Relaxed structures: Fm-3m YB12(111) on Fm-3m Cu(111)

3 cells of YB12(111) on 13 of Cu(111), with [11-2] along [3-41]; the film is strained by −0.8% and −0.8% in the plane and +0.2% along its normal. The learned potential PET-MAD placed the film on the substrate, for up to three pairs of terminations. DFT then relaxed up to 6 Å on each side of the interface, with the rest of the substrate held and the rest of the film rigid, and the same atoms of each slab alone.

The interface (108 B, 78 Cu and 9 Y atoms), relaxed in r2SCAN+rVV10:
195
Lattice="-2.5239 8.7432 0 -6.3098 -6.5574 0 0 0 38.4" pbc="T T F"
Cu -6.309 -3.648 7.54
Cu -3.785 -3.648 7.54
Cu -7.571 -1.462 7.54
Cu -5.047 -1.462 7.54
Cu -2.523 -1.462 7.54
Cu -6.309 0.724 7.54
Cu -3.785 0.724 7.54
Cu -1.261 0.724 7.54
Cu -7.571 2.909 7.54
Cu -5.047 2.909 7.54
Cu -2.523 2.909 7.54
Cu -3.785 5.095 7.54
Cu -2.523 7.281 7.54
Cu -6.31 -5.106 9.568
Cu -5.048 -2.92 9.568
Cu -6.31 -0.734 9.568
Cu -3.786 -0.734 9.568
Cu -1.262 -0.734 9.568
Cu -7.572 1.452 9.568
Cu -5.048 1.452 9.568
Cu -2.524 1.452 9.568
Cu -6.31 3.638 9.568
Cu -3.786 3.638 9.568
Cu -1.262 3.638 9.568
Cu -5.048 5.823 9.568
Cu -2.524 5.823 9.568
Cu -5.043 -4.369 11.601
Cu -6.305 -2.184 11.601
Cu -3.781 -2.184 11.601
Cu -7.567 0.002 11.601
Cu -5.043 0.002 11.601
Cu -2.519 0.002 11.601
Cu -8.829 2.188 11.601
Cu -6.305 2.188 11.601
Cu -3.781 2.188 11.601
Cu -1.257 2.188 11.601
Cu -5.043 4.374 11.601
Cu -2.519 4.374 11.601
Cu -3.781 6.559 11.601
Cu -7.572 -1.444 13.645
Cu -5.047 -1.445 13.643
Cu -6.308 0.745 13.648
Cu -2.529 7.298 13.65
Cu -6.311 -3.633 13.655
Cu -3.792 -3.636 13.653
Cu -2.531 -1.451 13.654
Cu -3.78 0.743 13.652
Cu -1.263 0.742 13.655
Cu -7.567 2.924 13.655
Cu -5.045 2.926 13.655
Cu -2.523 2.934 13.653
Cu -3.79 5.117 13.654
Cu -6.298 -5.089 15.701
Cu -5.049 -2.875 15.704
Cu -6.304 -0.707 15.681
Cu -3.785 -0.69 15.71
Cu -1.278 -0.705 15.702
Cu -7.583 1.467 15.705
Cu -5.058 1.476 15.706
Cu -2.516 1.504 15.71
Cu -6.285 3.666 15.708
Cu -3.797 3.689 15.707
Cu -1.246 3.662 15.714
Cu -5.063 5.826 15.707
Cu -2.513 5.842 15.698
Cu -5.012 -4.348 17.693
Cu -3.756 -2.097 17.749
Cu -7.555 0.006 17.741
Cu -5.062 0.018 17.75
Cu -3.801 2.242 17.7
Cu -2.493 4.343 17.747
Cu -3.809 6.56 17.687
Cu -6.303 -2.134 17.762
Cu -0.062 -0.048 17.772
Cu -2.535 0.125 17.78
Cu -6.374 2.199 17.758
Cu -1.158 2.188 17.783
Cu -5.045 4.393 18.061
B -5.838 -5.382 19.479
B -5.001 -1.915 19.499
B -1.732 -0.968 19.495
B -5.872 1.019 19.523
B -2.484 2.008 19.481
B -1.676 5.336 19.494
B -3.806 -3.172 19.56
B -5.42 2.672 19.575
B -3.708 3.213 19.558
B -6.708 3.854 19.556
B -3.363 4.916 19.571
B -4.667 6.122 19.561
B -6.661 -2.451 19.787
B -4.598 -0.176 19.761
B -2.925 0.335 19.817
B -7.608 0.475 19.762
B -0.758 2.41 19.828
B -2.565 8.24 19.813
B -5.325 5.369 21.048
B -7.095 -1.356 21.073
B -5.351 -1.078 21.067
B -1.787 -0.111 21.065
B -6.468 0.294 21.075
B -0.234 0.711 21.057
B -1.723 1.638 21.06
B -5.738 3.646 21.052
B -4.039 4.142 21.054
Y -5.403 -3.622 21.769
Y -4.231 1.518 21.759
Y -2.955 6.526 21.764
B -3.066 -2.461 22.466
B -4.342 -1.229 22.467
B -2.591 -0.764 22.467
B -6.833 1.246 22.472
B -8.114 2.524 22.467
B -1.883 2.658 22.468
B -6.404 2.963 22.467
B -3.122 3.916 22.469
B -1.421 4.406 22.469
B -5.9 -5.314 23.931
B -3.781 -3.165 23.93
B -6.702 -2.406 23.925
B -5.061 -1.938 23.926
B -1.654 -0.949 23.925
B -4.638 -0.214 23.931
B -2.935 0.282 23.929
B -7.567 0.478 23.93
B -5.864 0.971 23.928
B -2.519 1.935 23.93
B -0.817 2.428 23.928
B -5.44 2.694 23.925
B -3.8 3.162 23.926
B -6.721 3.925 23.929
B -3.377 4.886 23.931
B -1.673 5.382 23.929
B -4.602 6.071 23.928
B -2.538 8.262 23.926
B -4.07 -2.181 25.39
B -2.361 -1.686 25.391
B -3.643 -0.454 25.393
B -7.856 1.462 25.39
B -6.147 1.957 25.391
B -2.808 2.919 25.39
B -7.429 3.189 25.393
B -1.099 3.414 25.391
B -2.381 4.646 25.393
Y -6.302 -0.713 26.094
Y -1.254 0.744 26.094
Y -5.04 4.387 26.094
B -5.178 -4.61 26.785
B -6.455 -3.377 26.783
B -4.752 -2.887 26.78
B -3.916 0.49 26.785
B -5.193 1.723 26.783
B -3.49 2.213 26.78
B -2.654 5.59 26.785
B -3.931 6.824 26.783
B -2.228 7.314 26.78
B -5.888 -5.354 28.239
B -3.756 -3.137 28.23
B -6.747 -2.401 28.243
B -5.034 -1.906 28.239
B -1.699 -0.943 28.243
B -4.626 -0.254 28.239
B -2.926 0.237 28.242
B -7.541 0.506 28.23
B -5.907 0.978 28.232
B -2.494 1.963 28.23
B -0.86 2.435 28.232
B -5.485 2.7 28.243
B -3.772 3.194 28.239
B -6.712 3.88 28.242
B -3.364 4.846 28.239
B -1.664 5.337 28.242
B -4.645 6.078 28.232
B -2.51 8.294 28.239
B -6.153 -4.341 29.688
B -4.495 -3.859 29.691
B -5.739 -2.666 29.696
B -4.891 0.759 29.688
B -3.233 1.241 29.691
B -4.478 2.435 29.696
B -3.629 5.859 29.688
B -1.972 6.341 29.691
B -3.216 7.535 29.696
Y -3.363 -1.44 30.398
Y -7.149 2.203 30.398
Y -2.101 3.661 30.398
B -6.05 -1.59 30.92
B -7.195 -0.486 30.915
B -1.002 -0.133 30.92
B -5.666 -0.048 30.912
B -2.147 0.971 30.915
B -0.618 1.41 30.912
B -4.788 3.51 30.92
B -5.933 4.614 30.915
B -4.404 5.053 30.912

The strained slab of Fm-3m YB12(111) alone (108 B and 9 Y atoms), relaxed in r2SCAN+rVV10:
117
Lattice="-2.5239 8.7432 0 -6.3098 -6.5574 0 0 0 25.6" pbc="T T F"
B -7.087 -2.347 7.019
B -2.04 -0.891 7.019
B -6.241 1.086 7.017
B -1.194 2.544 7.017
B -5.825 2.753 7.019
B -4.979 6.185 7.016
B -6.242 -5.151 7.343
B -4.089 -3.092 7.277
B -4.98 -0.051 7.344
B -3.253 0.332 7.257
B -7.875 0.552 7.277
B -2.827 2.008 7.276
B -7.04 3.974 7.257
B -3.717 5.049 7.344
B -1.991 5.432 7.258
B -5.444 -1.931 7.357
B -4.182 3.169 7.357
B -2.921 8.269 7.357
B -6.978 -1.466 8.625
B -1.93 -0.009 8.625
B -6.536 0.277 8.631
B -1.488 1.734 8.631
B -5.716 3.635 8.625
B -5.274 5.377 8.631
B -5.305 -0.96 8.783
B -0.257 0.497 8.783
B -4.043 4.14 8.783
Y -5.497 -3.619 9.441
Y -4.235 1.481 9.441
Y -2.973 6.581 9.441
B -3.039 -2.423 10.093
B -4.326 -1.203 10.136
B -2.624 -0.709 10.088
B -6.825 1.22 10.093
B -8.112 2.439 10.136
B -1.777 2.677 10.093
B -6.41 2.934 10.088
B -3.065 3.897 10.136
B -1.362 4.391 10.088
B -5.888 -5.319 11.566
B -3.768 -3.169 11.566
B -6.689 -2.41 11.561
B -5.049 -1.942 11.562
B -1.641 -0.953 11.561
B -4.626 -0.219 11.566
B -2.922 0.278 11.565
B -7.554 0.474 11.566
B -5.852 0.967 11.564
B -2.506 1.931 11.566
B -0.804 2.424 11.564
B -5.427 2.69 11.561
B -3.787 3.158 11.562
B -6.708 3.921 11.565
B -3.364 4.882 11.566
B -1.66 5.378 11.565
B -4.59 6.067 11.564
B -2.525 8.258 11.562
B -4.057 -2.185 13.025
B -2.348 -1.69 13.026
B -3.63 -0.458 13.028
B -7.843 1.458 13.025
B -6.134 1.953 13.026
B -2.795 2.915 13.025
B -7.416 3.185 13.028
B -1.086 3.41 13.026
B -2.368 4.642 13.028
Y -6.289 -0.717 13.729
Y -1.242 0.74 13.729
Y -5.027 4.383 13.729
B -5.165 -4.614 14.421
B -6.443 -3.381 14.419
B -4.739 -2.891 14.416
B -3.904 0.486 14.421
B -5.181 1.719 14.419
B -3.477 2.209 14.416
B -2.642 5.586 14.421
B -3.919 6.819 14.419
B -2.215 7.309 14.416
B -5.875 -5.359 15.875
B -3.743 -3.142 15.866
B -6.734 -2.405 15.879
B -5.021 -1.911 15.875
B -1.686 -0.948 15.879
B -4.613 -0.259 15.875
B -2.913 0.232 15.878
B -7.529 0.501 15.866
B -5.895 0.973 15.868
B -2.481 1.959 15.866
B -0.847 2.431 15.868
B -5.472 2.695 15.879
B -3.759 3.19 15.875
B -6.699 3.875 15.878
B -3.351 4.842 15.875
B -1.651 5.333 15.878
B -4.633 6.074 15.868
B -2.497 8.29 15.875
B -6.14 -4.346 17.323
B -4.483 -3.863 17.327
B -5.727 -2.67 17.332
B -4.878 0.755 17.323
B -3.221 1.237 17.327
B -4.465 2.43 17.332
B -3.616 5.855 17.323
B -1.959 6.337 17.327
B -3.203 7.53 17.332
Y -3.35 -1.444 18.033
Y -7.136 2.199 18.033
Y -2.088 3.656 18.033
B -5.653 -0.052 18.548
B -0.605 1.405 18.548
B -4.391 5.048 18.548
B -6.037 -1.595 18.556
B -7.182 -0.491 18.551
B -0.989 -0.137 18.556
B -2.134 0.967 18.551
B -4.775 3.506 18.556
B -5.92 4.61 18.551

The interface (108 B, 78 Cu and 9 Y atoms), relaxed in r2SCAN+rVV10:
195
Lattice="-2.5239 8.7432 0 -6.3098 -6.5574 0 0 0 38.4" pbc="T T F"
Cu -6.309 -3.648 7.39
Cu -3.785 -3.648 7.39
Cu -7.571 -1.462 7.39
Cu -5.047 -1.462 7.39
Cu -2.523 -1.462 7.39
Cu -6.309 0.724 7.39
Cu -3.785 0.724 7.39
Cu -1.261 0.724 7.39
Cu -7.571 2.909 7.39
Cu -5.047 2.909 7.39
Cu -2.523 2.909 7.39
Cu -3.785 5.095 7.39
Cu -2.523 7.281 7.39
Cu -6.31 -5.106 9.418
Cu -5.048 -2.92 9.418
Cu -6.31 -0.734 9.418
Cu -3.786 -0.734 9.418
Cu -1.262 -0.734 9.418
Cu -7.572 1.452 9.418
Cu -5.048 1.452 9.418
Cu -2.524 1.452 9.418
Cu -6.31 3.638 9.418
Cu -3.786 3.638 9.418
Cu -1.262 3.638 9.418
Cu -5.048 5.823 9.418
Cu -2.524 5.823 9.418
Cu -5.043 -4.369 11.45
Cu -6.305 -2.184 11.45
Cu -3.781 -2.184 11.45
Cu -7.567 0.002 11.45
Cu -5.043 0.002 11.45
Cu -2.519 0.002 11.45
Cu -8.829 2.188 11.45
Cu -6.305 2.188 11.45
Cu -3.781 2.188 11.45
Cu -1.257 2.188 11.45
Cu -5.043 4.374 11.45
Cu -2.519 4.374 11.45
Cu -3.781 6.559 11.45
Cu -6.298 -3.662 13.504
Cu -3.79 -3.631 13.484
Cu -7.562 -1.445 13.506
Cu -5.062 -1.443 13.502
Cu -2.563 -1.44 13.499
Cu -3.793 0.748 13.508
Cu -1.27 0.734 13.51
Cu -6.313 0.753 13.505
Cu -7.568 2.913 13.498
Cu -2.515 2.931 13.506
Cu -5.031 2.958 13.501
Cu -3.779 5.129 13.499
Cu -2.531 7.293 13.508
Cu -5.025 -2.873 15.528
Cu -1.351 -0.752 15.525
Cu -5.061 1.589 15.526
Cu -1.179 3.631 15.529
Cu -6.345 3.689 15.527
Cu -5.056 5.836 15.519
Cu -6.303 -5.155 15.587
Cu -3.873 -0.67 15.586
Cu -6.321 -0.635 15.568
Cu -7.633 1.451 15.568
Cu -2.54 1.49 15.558
Cu -3.733 3.737 15.579
Cu -2.47 5.838 15.575
Cu -5.131 -4.188 17.615
Cu -3.642 -2.168 17.618
Cu -6.002 -1.894 17.576
Cu -0.313 -0.269 17.63
Cu -2.742 0.083 17.622
Cu -5.155 0.445 17.625
Cu -1.21 2.018 17.62
Cu -6.712 2.369 17.575
Cu -3.674 2.392 17.617
Cu -5.179 4.289 17.623
Cu -2.13 4.292 17.63
Cu -3.73 6.171 17.575
Cu -7.574 0.033 17.887
B -5.841 -3.119 19.36
B -2.356 -2.118 19.359
B -7.079 -1.892 19.387
B -1.864 -0.45 19.421
B -6.199 1.427 19.381
B -4.561 1.855 19.42
B -1.218 3.036 19.427
B -5.75 3.116 19.355
B -3.203 7.089 19.385
Y -5.901 -5.784 20.118
Y -4.661 -0.727 20.119
Y -3.413 4.407 20.118
B -4.808 -3.375 20.718
B -3.102 -2.877 20.717
B -6.046 4.141 20.718
B -7.321 -0.95 20.779
B -2.206 0.528 20.768
B -6.89 0.75 20.776
B -3.55 1.657 20.769
B -1.897 2.255 20.769
B -2.271 6.83 20.78
B -5.519 -4.115 22.193
B -5.092 -2.393 22.205
B -3.396 -1.89 22.188
B -6.314 -1.206 22.22
B -2.988 -0.228 22.192
B -1.27 0.242 22.247
B -5.903 0.52 22.244
B -4.267 0.993 22.249
B -7.181 1.754 22.213
B -0.854 1.963 22.199
B -3.815 2.715 22.194
B -2.121 3.213 22.244
B -6.756 3.406 22.203
B -5.051 3.895 22.193
B -1.713 4.866 22.24
B -4.641 5.623 22.209
B -2.999 6.086 22.219
B -2.567 7.809 22.239
B -4.536 -4.355 23.667
B -4.086 -2.628 23.668
B -6.609 -0.239 23.686
B -3.257 0.735 23.68
B -7.869 1.014 23.684
B -1.554 1.24 23.683
B -2.844 2.465 23.682
B -5.341 4.863 23.671
B -2.013 5.853 23.683
Y -6.759 -2.894 24.376
Y -1.711 -1.437 24.376
Y -5.497 2.206 24.376
B -5.208 -5.065 25.077
B -4.371 -1.693 25.082
B -5.652 -0.461 25.079
B -3.946 0.035 25.077
B -0.604 0.996 25.079
B -8.156 1.95 25.082
B -3.109 3.407 25.082
B -4.39 4.639 25.079
B -2.684 5.135 25.077
B -5.495 -4.085 26.542
B -5.079 -2.431 26.543
B -3.376 -1.938 26.542
B -6.359 -1.205 26.54
B -2.952 -0.215 26.538
B -1.312 0.253 26.54
B -5.936 0.519 26.544
B -4.233 1.016 26.542
B -7.162 1.705 26.542
B -0.889 1.976 26.544
B -3.817 2.669 26.543
B -2.115 3.162 26.542
B -6.738 3.428 26.538
B -5.098 3.896 26.54
B -1.69 4.885 26.538
B -4.674 5.619 26.544
B -2.971 6.116 26.542
B -2.555 7.769 26.543
B -6.196 -4.813 28.017
B -5.354 -1.433 27.97
B -3.656 -0.933 28.011
B -0.306 0.024 27.97
B -4.934 0.287 28.017
B -7.442 2.71 28.011
B -4.092 3.667 27.97
B -2.394 4.168 28.011
B -3.672 5.387 28.017
Y -3.831 -3.64 28.668
Y -7.617 0.003 28.668
Y -2.569 1.46 28.668
B -6.056 -2.163 29.316
B -1.008 -0.705 29.316
B -4.794 2.938 29.316
B -6.436 -3.856 29.444
B -2.69 -1.131 29.436
B -5.174 1.244 29.444
B -6.476 2.512 29.436
B -1.428 3.969 29.436
B -3.912 6.344 29.444
B -5.255 -2.704 30.75
B -3.557 -2.119 30.811
B -6.62 -1.39 30.77
B -1.572 0.067 30.77
B -6.097 0.309 30.831
B -7.343 1.524 30.811
B -1.05 1.766 30.831
B -3.993 2.396 30.75
B -2.295 2.981 30.811
B -5.358 3.71 30.77
B -4.835 5.409 30.831
B -2.731 7.496 30.75
B -5.697 -4.344 31.057
B -3.195 -0.441 31.061
B -4.434 0.757 31.057
B -6.981 3.202 31.061
B -1.933 4.659 31.061
B -3.173 5.857 31.057

The strained slab of Fm-3m YB12(111) alone (108 B and 9 Y atoms), relaxed in r2SCAN+rVV10:
117
Lattice="-2.5239 8.7432 0 -6.3098 -6.5574 0 0 0 25.6" pbc="T T F"
B -5.842 -3.141 7.043
B -2.333 -2.12 7.028
B -6.995 -2.036 7.02
B -1.948 -0.577 7.02
B -6.117 1.523 7.028
B -4.58 1.961 7.043
B -1.07 2.978 7.027
B -5.732 3.066 7.02
B -3.32 7.061 7.042
Y -5.893 -5.829 7.513
Y -4.633 -0.735 7.513
Y -3.377 4.37 7.512
B -7.293 -0.968 8.249
B -4.762 -3.414 8.263
B -3.096 -2.93 8.254
B -2.248 0.488 8.251
B -6.88 0.713 8.252
B -3.5 1.691 8.262
B -1.83 2.168 8.253
B -6.03 4.133 8.252
B -2.239 6.788 8.26
B -5.5 -4.142 9.714
B -5.067 -2.411 9.707
B -3.378 -1.922 9.697
B -6.298 -1.23 9.706
B -2.965 -0.265 9.699
B -1.247 0.229 9.702
B -5.874 0.481 9.706
B -4.238 0.953 9.709
B -7.163 1.721 9.697
B -0.827 1.943 9.713
B -3.808 2.687 9.712
B -2.119 3.18 9.693
B -6.754 3.379 9.695
B -5.036 3.87 9.707
B -1.707 4.835 9.694
B -4.613 5.583 9.708
B -2.976 6.058 9.713
B -2.543 7.791 9.706
B -4.505 -4.39 11.167
B -4.074 -2.659 11.169
B -6.58 -0.253 11.171
B -3.246 0.713 11.168
B -7.861 0.984 11.17
B -1.533 1.199 11.172
B -2.808 2.443 11.171
B -5.318 4.845 11.171
B -1.981 5.81 11.167
Y -6.736 -2.923 11.872
Y -1.688 -1.465 11.872
Y -5.474 2.178 11.872
B -5.185 -5.094 12.573
B -4.348 -1.722 12.578
B -5.63 -0.49 12.575
B -3.923 0.006 12.573
B -0.582 0.968 12.575
B -8.134 1.921 12.578
B -3.086 3.378 12.578
B -4.367 4.611 12.575
B -2.661 5.106 12.573
B -5.472 -4.113 14.038
B -5.056 -2.46 14.039
B -3.354 -1.967 14.038
B -6.337 -1.233 14.036
B -2.929 -0.244 14.034
B -1.289 0.224 14.036
B -5.914 0.491 14.04
B -4.21 0.987 14.038
B -7.14 1.676 14.038
B -0.866 1.948 14.04
B -3.794 2.64 14.039
B -2.092 3.133 14.038
B -6.715 3.399 14.034
B -5.075 3.867 14.036
B -1.667 4.856 14.034
B -4.652 5.591 14.04
B -2.948 6.087 14.038
B -2.532 7.741 14.039
B -6.173 -4.842 15.514
B -5.331 -1.462 15.466
B -3.633 -0.961 15.507
B -0.283 -0.004 15.466
B -4.911 0.258 15.514
B -7.419 2.682 15.507
B -4.069 3.639 15.466
B -2.371 4.139 15.507
B -3.649 5.358 15.514
Y -3.808 -3.669 16.164
Y -7.594 -0.026 16.164
Y -2.546 1.431 16.164
B -6.034 -2.191 16.812
B -0.986 -0.734 16.812
B -4.772 2.909 16.812
B -6.413 -3.885 16.94
B -2.667 -1.159 16.933
B -5.151 1.215 16.94
B -6.453 2.483 16.933
B -1.405 3.941 16.933
B -3.889 6.316 16.94
B -5.232 -2.733 18.247
B -3.97 2.367 18.247
B -2.709 7.468 18.247
B -3.534 -2.148 18.307
B -6.597 -1.418 18.266
B -1.549 0.039 18.266
B -6.075 0.28 18.327
B -7.32 1.495 18.307
B -1.027 1.737 18.327
B -2.272 2.953 18.307
B -5.335 3.682 18.266
B -4.813 5.38 18.327
B -5.674 -4.372 18.554
B -3.173 -0.47 18.557
B -4.412 0.728 18.554
B -6.959 3.173 18.557
B -1.911 4.63 18.557
B -3.15 5.828 18.554
